Relaxed structures: amorphous In11Sn7Se82

A learned potential made each cell by melting and quenching, and DFT then relaxed it at 0 K.

A cell of the glass, with its volume free (In12Se85Sn7), relaxed in r2SCAN+rVV10:
104
Lattice="14.4425 0 0 0 14.4425 0 0 0 14.4425" pbc="T T T"
Se 5.528 5.969 0.375
In 5.316 0.163 0.496
Se 4.083 10.065 0.454
Se 2.847 13.827 0.547
Se 7.997 3.419 0.591
Se 10.77 6.365 0.651
Se 10.155 12.48 0.779
Sn 1.381 9.625 1.162
Se 12.436 12.611 1.283
Se 8.034 9.803 1.354
Sn 8.766 1.15 1.513
Se 4.608 2.632 1.921
Se 3.831 6.485 1.87
Se 13.301 8.782 1.903
Se 13.609 1.666 2.167
Se 11.644 3.213 2.256
Se 7.009 13.971 2.337
Se 6.629 3.65 2.501
Se 0.168 5.423 2.521
Se 9.436 6.149 2.563
Se 6.375 8.74 2.632
Se 1.038 11.835 2.679
Se 2.315 4.697 2.867
Se 12.714 14.244 3.084
In 13.081 10.895 3.404
Se 10.163 2.02 3.528
Se 2.468 8.434 3.502
Se 9.942 8.082 3.777
In 14.409 7.625 4.131
Se 9.49 12.527 4.101
Se 2.244 0.488 4.379
Se 4.601 11.808 4.361
Se 5.102 5.665 4.501
Se 6.08 10.021 4.598
Se 1.16 2.479 4.786
In 2.284 10.688 4.88
Se 11.638 7.013 5.122
Se 11.375 11.562 5.229
Se 5.443 1.452 5.283
Se 0.714 13.389 5.534
Se 7.182 5.908 5.584
Se 14.286 9.957 5.823
Se 7.939 12.561 5.849
In 3.273 6.904 5.981
Se 7.572 2.079 6.076
Se 12.488 3.182 6.077
Se 0.696 6.304 6.315
Se 12.291 0.963 6.722
Se 1.952 3.077 6.972
Se 11.527 8.186 7.13
Se 7.317 4.12 7.156
Sn 3.871 1.383 7.308
Se 3.334 9.235 7.286
Se 14.354 0.026 7.433
Se 8.994 13.837 7.521
Se 3.374 13.317 7.754
Se 3.795 5.337 8.049
Se 9.63 6.984 7.99
In 0.806 8.461 7.966
Se 12.819 4.448 8.071
Se 7.129 10.052 8.494
Se 9.909 12.005 8.708
Se 5.496 12.976 8.652
Se 5.638 6.328 9.025
Se 8.735 8.575 9.437
Se 4.529 2.375 9.535
Se 11.183 3.575 9.472
Sn 5.107 8.824 9.551
Se 0.096 10.613 9.574
Se 0.921 6.892 10.047
Se 8.048 0.942 10.137
Se 12.279 10.272 10.089
Se 0.762 2.418 10.44
Se 11.798 14.349 10.394
Sn 5.382 0.227 10.731
Se 9.162 12.487 10.979
Sn 12.732 2.237 11.116
Se 3.248 9.855 11.079
Se 2.778 13.631 11.184
Se 7.859 4.403 11.345
Se 9.609 5.929 11.615
Se 9.018 2.318 11.734
Se 13.304 13.087 11.692
Se 3.629 5.399 11.781
Se 12.318 8.625 11.753
In 0.572 8.826 11.814
In 1.111 4.626 11.943
Se 6.364 8.166 12.021
Se 9.411 10.463 12.095
Se 13.094 5.47 12.352
In 1.699 0.898 12.842
Se 5.69 1.782 12.921
Se 5.972 12.634 12.88
In 3.918 7.89 13.049
Sn 3.355 11.935 13.167
Se 12.327 3.491 13.331
Se 13.653 0.235 13.386
In 7.034 10.29 13.416
Se 0.728 11.054 13.395
Se 9.138 7.166 13.547
In 4.19 3.789 13.832
Se 9.872 14.428 13.921
Se 1.474 7.435 14.045
Se 1.653 3.133 14.189

A cell of the glass, with its volume free (In10Se80Sn7), relaxed in r2SCAN+rVV10:
97
Lattice="14.2298 0 0 0 14.2298 0 0 0 14.2298" pbc="T T T"
Se 9.953 1.382 0.243
Se 12.211 1.723 0.17
Se 11.125 12.125 0.164
Se 13.502 6.345 0.352
Se 1.178 1.655 1.002
Se 10.175 9.207 1.139
Se 13.856 9.953 1.088
Se 1.916 9.531 1.2
Se 8.217 7.889 1.298
Se 3.738 5.792 1.393
Se 6.209 13.817 1.419
Se 2.314 13.867 1.518
Se 0.237 4.814 1.788
Se 5.271 10.224 1.932
Se 8.152 4.942 2.255
Se 7.468 2.682 2.402
Se 9.449 1.445 2.583
In 2.239 7.44 2.811
Se 4.239 4.074 2.942
Se 6.87 8.573 3.022
Se 12.548 4.033 3.089
Se 3.705 0.403 3.227
Se 13.214 10.686 3.253
Se 12.712 13.087 3.33
Se 13.186 1.767 3.466
In 10.588 9.66 3.732
Sn 6.549 12.674 3.688
Se 9.044 11.866 3.868
Se 14.151 7.61 4.17
Se 2.847 10.617 4.549
Se 3.873 8.496 4.614
Sn 7.499 5.718 4.686
Se 4.919 5.277 4.802
Se 9.985 7.266 4.821
Se 2.163 0.028 5.082
Se 7.135 0.556 5.131
In 13.505 5.348 5.496
Se 1.544 4.183 5.67
In 0.171 2.036 5.829
Se 5.187 11.793 5.752
In 12.644 12.954 5.969
Se 8.754 3.894 6.055
Se 11.734 10.484 6.157
Se 1.491 10.844 6.499
In 9.266 11.824 6.522
In 0.779 8.341 6.565
Se 10.389 0.011 6.735
Se 12.052 3.381 6.671
Se 3.801 0.269 6.806
Se 6.675 7.287 6.816
Se 6.881 13.247 6.935
In 9.262 8.055 7.203
Se 0.087 0.007 7.461
Se 7.005 3.219 7.47
Se 12.67 7.237 7.467
Se 3.743 2.338 7.844
Se 2.458 6.799 7.76
Se 8.776 10.196 8.462
Sn 7.049 5.5 8.657
Se 4.324 11.6 8.858
Sn 12.913 3.662 9.017
Se 9.621 5.971 9.007
In 10.547 0.004 9.316
Se 13.03 6.241 9.593
Se 5.066 9.529 9.648
Sn 2.751 8.38 9.699
Se 0.96 10.271 9.747
Se 2.474 1.975 9.818
Se 1.12 3.867 9.83
Se 4.962 5.788 10.1
Se 11.188 2.38 10.397
Se 12.45 12.709 10.363
Se 4.441 13.125 10.641
Se 8.327 13.876 10.665
Se 6.093 2.264 10.78
Se 8.319 11.607 11.346
Sn 9.937 7.162 11.373
Se 2.218 13.367 11.383
Se 7.968 3.526 11.474
Se 11.819 8.83 11.505
Se 7.774 8.456 11.618
Se 2.348 6.989 11.878
In 10.832 11.212 11.869
Se 0.424 10.215 12.002
Se 12.471 0.42 12.06
Sn 6.016 6.705 12.242
Se 5.46 1.354 12.835
Se 12.73 5.022 12.772
Se 10.391 5.224 13.049
Se 2.055 11.711 12.99
Se 1.964 2.504 13.175
Se 3.978 7.995 13.213
Se 7.208 4.701 13.38
Se 4.156 3.146 13.667
Se 5.974 10.647 14.032
Se 7.468 12.54 14.148
Se 13.033 13.386 14.118

A cell of the glass, with its volume free (In12Se84Sn7), relaxed in r2SCAN+rVV10:
103
Lattice="14.5401 0 0 0 14.5401 0 0 0 14.5401" pbc="T T T"
Se 1.63 11.778 0.44
Se 0.597 2.246 0.548
Se 0.337 6.514 0.784
Se 5.312 12.087 1.052
Se 9.158 1.423 1.192
In 13.519 4.311 1.194
Se 3.988 7.921 1.473
Se 12.809 10.177 1.547
Se 9.125 12.436 1.482
Se 3.328 13.128 1.473
Se 6.089 6.91 1.675
Se 7.233 9.006 1.676
Se 9.421 8.134 1.827
Se 4.679 1.761 2.225
Se 11.941 6.665 2.237
Sn 2.222 2.37 2.555
Se 5.502 3.898 2.634
In 14.462 12.006 2.555
Sn 11.115 11.594 2.876
Se 8.784 4.245 3.306
Se 1.377 8.675 3.291
Se 8.457 1.056 3.35
Se 1.985 4.976 3.354
Se 7.956 13.163 3.37
Se 12.988 3.07 3.497
In 13.35 8.319 3.682
Se 12.61 13.46 3.706
Se 1.247 0.536 4.039
In 11.173 4.914 4.031
Se 4.863 10.376 4.246
Se 1.552 10.825 4.236
Se 10.155 10.046 4.671
Se 7.777 5.815 4.792
Se 3.647 6.054 4.832
Se 5.12 12.626 4.779
Se 6.799 9.352 5.197
In 5.563 4.036 5.278
In 0.096 4.049 5.364
Se 5.35 1.333 5.62
Se 12.274 9.672 5.636
Se 13.798 6.434 6.035
In 2.759 0.791 6.173
Se 11.605 5.668 6.474
Se 9.478 2.637 6.617
Se 3.6 12.741 6.589
Se 10.781 13.704 6.637
Se 2.243 3.384 6.803
Se 8.364 13.6 6.79
Se 13.508 2.172 7.007
Se 2.799 6.612 6.98
Se 2.786 8.935 7.012
Se 0.543 9.76 7.008
In 8.428 4.947 7.255
Se 6.643 10.123 7.419
Se 8.576 11.382 7.652
Se 5.913 4.39 7.889
In 5.885 1.674 8.154
Sn 11.333 2.371 8.333
Se 10.43 8.281 8.456
Se 5.269 13.267 8.492
Se 1.583 0.032 8.551
Se 11.503 14.309 8.758
Se 14.104 8.743 8.909
Sn 0.764 2.521 8.98
Se 8.612 6.832 9.017
Se 8.186 0.651 9.073
Se 0.422 5.023 9.783
Se 3.26 10.387 9.832
Se 11.078 4.144 10.121
Se 3.106 3.452 10.247
Se 10.244 9.715 10.304
Se 7.179 13.586 10.35
In 3.474 14.137 10.367
Se 4.911 1.904 10.63
Sn 0.823 10.18 10.608
Se 13.876 1.222 10.904
Se 14.152 12.336 10.958
Se 6.409 8.28 11.099
Se 5.838 6.049 11.428
Se 3.646 11.823 11.656
Se 10.783 13.465 11.811
Se 11.888 9.182 11.892
Sn 12.177 2.762 12.024
Se 14.489 4.711 12.043
Se 7.856 4.891 11.969
Se 2.765 7.667 12.225
Se 10.084 1.063 12.317
In 1.97 3.002 12.725
Se 2.689 0.437 12.847
Se 0.867 8.92 12.846
Se 7.308 11.034 12.937
Se 11.283 7.154 13.002
Se 5.498 9.425 12.967
In 0.573 13.474 13.096
Se 6.194 12.982 13.504
Se 11.665 12.583 13.836
Se 9.238 7.509 13.996
Se 3.923 4.159 14.079
Se 11.462 3.922 14.198
Se 7.887 4.438 14.258
Se 7.316 2.117 14.382
Sn 2.696 6.287 14.415
Se 13.082 14.329 14.522

A cell of the glass, with its volume free (In10Se80Sn7), relaxed in r2SCAN+rVV10:
97
Lattice="14.1494 0 0 0 14.1494 0 0 0 14.1494" pbc="T T T"
Se 3.019 8.774 0.174
Se 3.35 2.784 0.33
Se 0.183 3.175 0.262
Se 5.721 2.316 0.41
Se 5.701 10.462 0.603
Se 7.849 11.464 0.845
In 12.206 1.503 0.931
Se 12.095 6.906 0.876
Se 14.074 10.006 1.103
Se 10.014 14.01 1.164
Se 5.817 0.16 1.304
In 2.358 0.556 1.649
Se 7.104 5.17 1.567
Se 8.441 7.052 1.773
Se 2.778 5.455 1.883
Se 13.943 13.764 1.887
Se 12.427 11.22 2.17
Se 10.527 6.021 2.334
Se 2.655 7.65 2.476
Sn 0.224 3.965 2.728
Se 10.728 9.454 2.743
Se 3.061 12.791 3.316
Se 12.125 2.664 3.41
Se 4.884 8.047 3.398
Se 7.76 0.796 3.752
Se 1.884 2.308 3.783
Se 7.338 4.611 3.914
Se 9.402 11 3.909
In 13.844 0.773 4.296
Se 14.002 5.933 4.425
Se 5.513 3.319 4.499
Se 4.322 9.94 4.56
Se 6.499 13.154 4.599
Se 11.507 13.452 4.689
Se 7.762 9.593 4.869
Se 4.311 13.934 4.93
Se 3.862 4.844 5.204
Se 0.694 9.06 5.702
Se 8.722 1.642 5.772
Se 10.72 5.067 5.803
Se 8.991 7.8 5.756
Se 12.083 11.575 6.018
Se 13.075 4.694 6.135
Se 12.71 8.629 6.44
Se 9.659 13.774 6.435
Se 1.123 14.054 6.408
Se 4.091 9.174 6.84
In 0.819 11.457 6.805
Se 4.68 5.702 7.25
Se 3.468 11.35 7.397
Se 7.774 4.752 7.642
Se 1.528 3.298 7.872
Se 9.995 3.996 7.857
Se 9.674 8.409 7.934
Se 5.431 1.612 8.185
Se 6.847 11.409 8.168
In 11.829 12.944 8.343
Se 12.293 1.34 8.55
Se 12.714 7.085 8.509
Sn 3.974 3.673 8.627
Se 1.016 6.691 8.719
Sn 0.656 1.042 8.916
Se 8.192 13.212 8.894
Se 3.682 0.127 8.964
Sn 8.091 6.771 9.262
Se 13.837 11.369 9.272
Se 5.788 7.703 9.661
Se 2.009 8.55 9.75
Sn 5.003 12.116 9.825
Se 9.966 12.115 9.946
Se 9.001 2.015 10.034
Se 1.113 12.959 10.249
Se 12.167 8.397 10.339
Se 12.398 4.533 10.651
In 0.963 4.571 10.744
Se 3.683 4.476 10.999
In 11.221 2.267 11.392
Se 3.755 10.524 11.381
Se 0.861 1.942 11.454
Se 9.01 5.87 11.519
Se 6.979 4.693 11.721
Se 8.285 9.672 11.728
Se 6.493 13.248 11.653
Se 7.485 2.351 11.787
In 0.298 8.436 11.755
Sn 3.556 1.605 11.939
In 5.792 8.896 12.058
Se 12.322 0.064 12.429
Se 0.821 6.204 12.9
Se 13.761 10.616 12.98
Se 10.193 13.384 13.083
In 12.519 4.98 13.305
Se 4.325 7.132 13.364
Se 2.482 13.302 13.47
Sn 4.924 12.674 13.569
Se 10.538 3.247 13.809
Se 9.312 10.063 13.767

A cell of the glass, with its volume free (In12Se84Sn7), relaxed in r2SCAN+rVV10:
103
Lattice="14.5652 0 0 0 14.5652 0 0 0 14.5652" pbc="T T T"
Se 8.079 1.029 0.339
In 7.22 11.5 0.357
Se 9.041 13.462 0.388
Se 3.826 10.599 0.641
In 1.281 11.358 0.589
Se 11.742 10.989 0.712
Se 14.475 8.9 0.816
Se 5.33 5.574 0.907
Se 11.389 6.846 0.876
Se 13.299 0.341 1.11
Se 2.253 3.71 1.445
Se 1.692 7.395 1.385
Se 11.203 4.577 1.546
Se 3.367 14.023 1.616
Se 0.296 4.944 1.761
Se 11.346 1.347 1.92
Se 6.856 4.373 2.191
Se 8.894 8.959 2.19
Se 5.569 2.329 2.41
Se 7.468 1.034 2.646
Se 7.263 10.577 2.737
Se 11.096 11.914 2.837
Se 0.49 12.281 2.825
Se 7.868 7.017 3.028
Se 4.531 12.673 3.161
Se 3.772 5.443 4.03
Se 14.454 4.483 4.112
In 11.813 4.727 4.09
Se 3.992 9.359 4.091
Se 11.442 9.976 4.185
Se 1.791 1.393 4.349
In 1.55 10.487 4.271
Sn 11.385 0.719 4.421
Se 0.392 8.095 4.452
Se 9.411 13.691 4.96
Se 5.183 14.035 5.127
Se 13.441 14.099 5.235
Sn 3.003 3.378 5.335
Sn 2.716 7.45 5.275
Se 11.51 6.928 5.382
Sn 9.002 7.08 5.359
Se 10.913 2.881 5.677
Se 12.973 10.406 5.882
Se 6.236 12.182 6.057
Se 8.491 9.438 6.246
In 2.651 14.219 6.152
Se 1.948 11.731 6.589
Se 4.887 2.443 6.723
Se 7.874 5.154 6.678
In 4.296 10.38 6.746
Se 13.923 3.819 6.778
In 13.865 1.175 7.175
Se 6.447 8.668 7.246
Se 1.581 4.488 7.308
Se 9.807 14.018 7.257
Se 11.617 11.359 7.627
Se 3.129 8.01 7.681
Se 8.144 1.001 7.996
Se 9.528 4.863 8.309
Se 1.525 0.492 8.447
Se 13.372 7.902 8.584
In 3.151 2.577 8.726
Se 11.876 1.394 8.843
Se 13.398 12.264 8.799
Se 4.658 5.251 9.195
Se 4.428 13.388 9.238
Se 4.314 11.052 9.439
Se 8.475 11.715 9.487
Sn 6.929 13.848 9.455
Se 9.23 8.256 9.748
In 6.746 9.649 9.749
In 14.112 10.044 9.958
Se 13.154 2.937 10.056
Se 6.302 3.814 10.09
Se 8.641 5.995 10.182
Se 12.462 6.542 10.258
Se 5.124 1.773 10.435
Se 3.035 5.768 10.844
Se 1.937 3.684 11.082
Se 9.609 2.629 11.174
Se 1.803 9.663 11.169
Se 5.314 8.624 11.681
In 10.884 8.2 11.813
Se 14.038 5.986 11.935
Se 11.352 13.68 11.88
Se 7.228 14.232 11.98
Se 13.446 1.756 12.081
Sn 9.102 12.498 12.089
Se 12.666 9.956 12.271
Se 3.114 2.289 12.659
In 0.341 8.307 12.761
Se 6.982 7.45 12.9
Se 8.672 10.227 13.125
Se 0.499 12.753 13.132
Se 10.112 3.346 13.19
Se 6.103 5.292 13.258
Se 4.862 11.856 13.544
Se 12.501 3.219 13.631
Se 9.88 6.611 13.657
Se 2.571 6.853 13.906
Sn 12.679 13.018 13.996
Se 1.524 2.153 14.403
Se 4.91 14.23 14.492

A cell of the glass, with its volume free (In10Se80Sn7), relaxed in r2SCAN+rVV10:
97
Lattice="14.324 0 0 0 14.324 0 0 0 14.324" pbc="T T T"
Se 2.837 1.846 0.069
Se 4.856 4.925 0.226
Se 9.143 4.936 0.172
Se 3.649 12.005 0.241
Se 7.463 1.406 0.437
Se 1.208 7.01 0.533
Se 2.275 9.133 0.482
In 13.113 12.23 0.733
Se 10.618 13.078 0.789
Se 12.045 7.18 0.967
In 13.427 1.704 1.125
In 7.005 4.006 1.393
Se 4.349 8.886 1.526
Se 4.274 0.792 1.599
Sn 11.45 4.7 1.678
Se 10.06 8.1 1.735
Se 10.847 2.067 1.786
Se 13.996 4.165 1.756
Se 0.459 13.92 1.754
Se 12.882 10.286 2.556
Se 6.704 6.573 2.804
Se 7.509 10.407 2.763
Se 7.156 12.758 2.937
Se 2.794 4.318 3.053
Se 0.782 10.145 3.315
In 4.513 2.375 3.668
Se 7.089 2.833 3.78
In 4.33 6.361 3.871
Se 3.819 8.982 3.947
Se 5.018 12.78 3.858
Se 10.38 7.678 4.022
Se 10.272 5.317 4.074
Se 12.413 12.762 4.252
Se 11.739 0.641 4.867
Sn 6.251 9.766 4.909
In 7.347 5.261 5.019
Se 13.591 7.21 5.185
Sn 1.458 4.206 5.335
Se 13.241 3.688 5.39
Se 3.536 0.916 5.586
Se 0.67 10.462 5.627
Se 1.845 12.592 5.634
Se 11.097 11.462 5.7
Se 13.77 1.425 5.763
Se 1.475 6.713 5.839
Se 5.646 11.983 6.044
Se 4.8 5.298 6.199
Se 7.444 8.158 6.427
Se 8.96 0.296 6.97
Se 2.375 2.469 6.979
Se 8.59 4.626 7.245
Se 12.694 8.005 7.22
Se 3.193 8.937 7.514
Se 5.845 2.154 7.666
Se 10.937 6.584 7.85
In 5.294 7.367 7.755
Se 10.361 1.941 7.908
Se 2.041 12.933 7.948
Sn 12.095 11.708 8.089
Se 7.088 0.314 8.399
Se 13.264 13.999 8.561
Se 6.842 4.043 8.67
Se 0.911 4.708 8.707
In 3.834 11.21 8.742
Se 6.399 11.169 9.201
Se 9.836 11.794 9.315
Se 3.027 5.491 9.476
Se 13.69 10.119 9.451
Se 11.515 0.844 9.616
Se 11.506 5.175 9.664
In 2.331 7.986 9.933
Se 5.714 6.92 10.283
Se 8.678 8.595 10.26
Se 2.175 1.92 10.505
Se 0.26 3.316 10.51
Sn 5.85 9.411 10.962
Se 10.191 10.274 11.032
Se 1.293 14.08 11.017
Se 4.919 0.224 11.081
Se 3.287 10.132 11.188
Se 13.81 11.763 11.193
Se 8.492 2.696 11.296
Se 0.174 7.468 11.338
Se 11.418 6.645 11.496
Se 9.139 7.013 11.97
Se 8.411 13.066 12.183
Sn 7.013 0.926 12.273
Se 11.989 3.467 12.657
Se 1.592 6.145 12.714
Se 13.267 1.497 12.833
In 3.131 13.851 12.852
Se 10.495 13.917 12.91
Se 4.251 3.281 13.032
Se 13.675 10.477 13.168
Se 6.502 9.646 13.458
Sn 9.721 2.485 13.618
Se 5.915 11.867 13.853
